Relaxed structures: SrZnOTe

In SrZnOTe, every Zn atom was replaced by Mg, Ca or Cd. Each began in the structure of SrZnOTe, and the atoms and the lattice relaxed within its symmetry.

SrZnOTe (P63mc), relaxed in AM05 (VASP):
{"group": "P6_3mc", "cell": {"a": 4.164, "c": 12.377}, "sites": [["O", "2a", 0, 0, 0.0453], ["Sr", "2b", "1/3", "2/3", 0.0006], ["Te", "2b", "1/3", "2/3", 0.2873], ["Zn", "2a", 0, 0, 0.199]]}

SrZnOTe (P63mc), relaxed in vdW-DF2 (VASP):
{"group": "P6_3mc", "cell": {"a": 4.296, "c": 12.812}, "sites": [["O", "2a", 0, 0, 0.0451], ["Sr", "2b", "1/3", "2/3", 0.9994], ["Te", "2b", "1/3", "2/3", 0.2896], ["Zn", "2a", 0, 0, 0.1982]]}

SrZnOTe (P63mc), relaxed in r2SCAN+D3(BJ)-ATM (our DFT code):
{"group": "P6_3mc", "cell": {"a": 4.169, "c": 12.289}, "sites": [["O", "2a", 0, 0, 0.0456], ["Sr", "2b", "1/3", "2/3", 0.9991], ["Te", "2b", "1/3", "2/3", 0.2883], ["Zn", "2a", 0, 0, 0.1993]]}

SrZnOTe (P63mc), relaxed in HISS (our DFT code):
{"group": "P6_3mc", "cell": {"a": 4.168, "c": 12.433}, "sites": [["O", "2a", 0, 0, 0.0471], ["Sr", "2b", "1/3", "2/3", 0.9994], ["Te", "2b", "1/3", "2/3", 0.2871], ["Zn", "2a", 0, 0, 0.1987]]}

SrMgOTe (P63mc), relaxed in PBEsol (our DFT code):
{"group": "P6_3mc", "cell": {"a": 4.206, "c": 12.613}, "sites": [["Mg", "2a", 0, 0, 0.1961], ["O", "2a", 0, 0, 0.0456], ["Sr", "2b", "1/3", "2/3", 0.9933], ["Te", "2b", "1/3", "2/3", 0.2973]]}

SrMgOTe (P63mc), relaxed in vdW-DF2 (VASP):
{"group": "P6_3mc", "cell": {"a": 4.332, "c": 12.973}, "sites": [["Mg", "2a", 0, 0, 0.1964], ["O", "2a", 0, 0, 0.0484], ["Sr", "2b", "1/3", "2/3", 0.9935], ["Te", "2b", "1/3", "2/3", 0.2941]]}

SrMgOTe (P63mc), relaxed in r2SCAN+D3(BJ)-ATM (our DFT code):
{"group": "P6_3mc", "cell": {"a": 4.233, "c": 12.592}, "sites": [["Mg", "2a", 0, 0, 0.1966], ["O", "2a", 0, 0, 0.0467], ["Sr", "2b", "1/3", "2/3", 0.9935], ["Te", "2b", "1/3", "2/3", 0.2956]]}

SrMgOTe (P63mc), relaxed in HSE06 (our DFT code):
{"group": "P6_3mc", "cell": {"a": 4.238, "c": 12.725}, "sites": [["Mg", "2a", 0, 0, 0.1959], ["O", "2a", 0, 0, 0.0475], ["Sr", "2b", "1/3", "2/3", 0.994], ["Te", "2b", "1/3", "2/3", 0.2949]]}

SrMgOTe (P63mc), relaxed in HISS (our DFT code):
{"group": "P6_3mc", "cell": {"a": 4.231, "c": 12.699}, "sites": [["Mg", "2a", 0, 0, 0.196], ["O", "2a", 0, 0, 0.0479], ["Sr", "2b", "1/3", "2/3", 0.9937], ["Te", "2b", "1/3", "2/3", 0.2948]]}

SrCaOTe (P63mc), relaxed in PBEsol (our DFT code):
{"group": "P6_3mc", "cell": {"a": 4.263, "c": 13.802}, "sites": [["Ca", "2a", 0, 0, 0.195], ["O", "2a", 0, 0, 0.0421], ["Sr", "2b", "1/3", "2/3", 0.9809], ["Te", "2b", "1/3", "2/3", 0.3143]]}

SrCaOTe (P63mc), relaxed in vdW-DF2 (VASP):
{"group": "P6_3mc", "cell": {"a": 4.424, "c": 14.114}, "sites": [["Ca", "2a", 0, 0, 0.1961], ["O", "2a", 0, 0, 0.0428], ["Sr", "2b", "1/3", "2/3", 0.9818], ["Te", "2b", "1/3", "2/3", 0.3116]]}

SrCaOTe (P63mc), relaxed in r2SCAN+D3(BJ)-ATM (our DFT code):
{"group": "P6_3mc", "cell": {"a": 4.31, "c": 13.812}, "sites": [["Ca", "2a", 0, 0, 0.1955], ["O", "2a", 0, 0, 0.0422], ["Sr", "2b", "1/3", "2/3", 0.9813], ["Te", "2b", "1/3", "2/3", 0.3134]]}

SrCaOTe (P63mc), relaxed in HSE06 (our DFT code):
{"group": "P6_3mc", "cell": {"a": 4.321, "c": 13.922}, "sites": [["Ca", "2a", 0, 0, 0.1951], ["O", "2a", 0, 0, 0.0431], ["Sr", "2b", "1/3", "2/3", 0.981], ["Te", "2b", "1/3", "2/3", 0.3131]]}

SrCaOTe (P63mc), relaxed in HISS (our DFT code):
{"group": "P6_3mc", "cell": {"a": 4.314, "c": 13.915}, "sites": [["Ca", "2a", 0, 0, 0.1951], ["O", "2a", 0, 0, 0.043], ["Sr", "2b", "1/3", "2/3", 0.9811], ["Te", "2b", "1/3", "2/3", 0.3131]]}

SrCdOTe (P63mc), relaxed in PBEsol (our DFT code):
{"group": "P6_3mc", "cell": {"a": 4.247, "c": 12.87}, "sites": [["Cd", "2a", 0, 0, 0.2], ["O", "2a", 0, 0, 0.0354], ["Sr", "2b", "1/3", "2/3", 0.9963], ["Te", "2b", "1/3", "2/3", 0.3006]]}

SrCdOTe (P63mc), relaxed in AM05 (VASP):
{"group": "P6_3mc", "cell": {"a": 4.269, "c": 13.011}, "sites": [["Cd", "2a", 0, 0, 0.2003], ["O", "2a", 0, 0, 0.0361], ["Sr", "2b", "1/3", "2/3", 0.9968], ["Te", "2b", "1/3", "2/3", 0.2991]]}

SrCdOTe (P63mc), relaxed in vdW-DF2 (VASP):
{"group": "P6_3mc", "cell": {"a": 4.388, "c": 13.573}, "sites": [["Cd", "2a", 0, 0, 0.1991], ["O", "2a", 0, 0, 0.0362], ["Sr", "2b", "1/3", "2/3", 0.9949], ["Te", "2b", "1/3", "2/3", 0.302]]}

SrCdOTe (P63mc), relaxed in r2SCAN+D3(BJ)-ATM (our DFT code):
{"group": "P6_3mc", "cell": {"a": 4.275, "c": 12.932}, "sites": [["Cd", "2a", 0, 0, 0.2001], ["O", "2a", 0, 0, 0.0362], ["Sr", "2b", "1/3", "2/3", 0.9955], ["Te", "2b", "1/3", "2/3", 0.3004]]}

SrCdOTe (P63mc), relaxed in HSE06 (our DFT code):
{"group": "P6_3mc", "cell": {"a": 4.28, "c": 13.116}, "sites": [["Cd", "2a", 0, 0, 0.1997], ["O", "2a", 0, 0, 0.0379], ["Sr", "2b", "1/3", "2/3", 0.9956], ["Te", "2b", "1/3", "2/3", 0.2991]]}

SrCdOTe (P63mc), relaxed in HISS (our DFT code):
{"group": "P6_3mc", "cell": {"a": 4.269, "c": 13.068}, "sites": [["Cd", "2a", 0, 0, 0.2], ["O", "2a", 0, 0, 0.0386], ["Sr", "2b", "1/3", "2/3", 0.9954], ["Te", "2b", "1/3", "2/3", 0.2983]]}

SrCdOTe (P63mc), held on the lattice of SrZnOTe, relaxed in r2SCAN (our DFT code):
{"group": "P6_3mc", "cell": {"a": 4.184, "c": 12.373}, "sites": [["Cd", "2a", 0, 0, 0.2011], ["O", "2a", 0, 0, 0.032], ["Sr", "2b", "1/3", "2/3", 0.995], ["Te", "2b", "1/3", "2/3", 0.3042]]}

SrCdOTe (P63mc), held on the lattice of SrZnOTe, relaxed in PBEsol (our DFT code):
{"group": "P6_3mc", "cell": {"a": 4.146, "c": 12.252}, "sites": [["Cd", "2a", 0, 0, 0.2009], ["O", "2a", 0, 0, 0.0305], ["Sr", "2b", "1/3", "2/3", 0.9956], ["Te", "2b", "1/3", "2/3", 0.3053]]}

SrCdOTe (P63mc), held on the lattice of SrZnOTe, relaxed in vdW-DF2 (VASP):
{"group": "P6_3mc", "cell": {"a": 4.296, "c": 12.811}, "sites": [["Cd", "2a", 0, 0, 0.2006], ["O", "2a", 0, 0, 0.0313], ["Sr", "2b", "1/3", "2/3", 0.9946], ["Te", "2b", "1/3", "2/3", 0.3058]]}

SrCdOTe (P63mc), held on the lattice of SrZnOTe, relaxed in r2SCAN+D3(BJ)-ATM (our DFT code):
{"group": "P6_3mc", "cell": {"a": 4.169, "c": 12.289}, "sites": [["Cd", "2a", 0, 0, 0.2011], ["O", "2a", 0, 0, 0.0313], ["Sr", "2b", "1/3", "2/3", 0.995], ["Te", "2b", "1/3", "2/3", 0.3048]]}

SrCdOTe (P63mc), held on the lattice of SrZnOTe, relaxed in HSE06 (our DFT code):
{"group": "P6_3mc", "cell": {"a": 4.183, "c": 12.469}, "sites": [["Cd", "2a", 0, 0, 0.2008], ["O", "2a", 0, 0, 0.0333], ["Sr", "2b", "1/3", "2/3", 0.9944], ["Te", "2b", "1/3", "2/3", 0.3038]]}

SrCdOTe (P63mc), held on the lattice of SrZnOTe, relaxed in HISS (our DFT code):
{"group": "P6_3mc", "cell": {"a": 4.168, "c": 12.433}, "sites": [["Cd", "2a", 0, 0, 0.2011], ["O", "2a", 0, 0, 0.034], ["Sr", "2b", "1/3", "2/3", 0.994], ["Te", "2b", "1/3", "2/3", 0.3031]]}
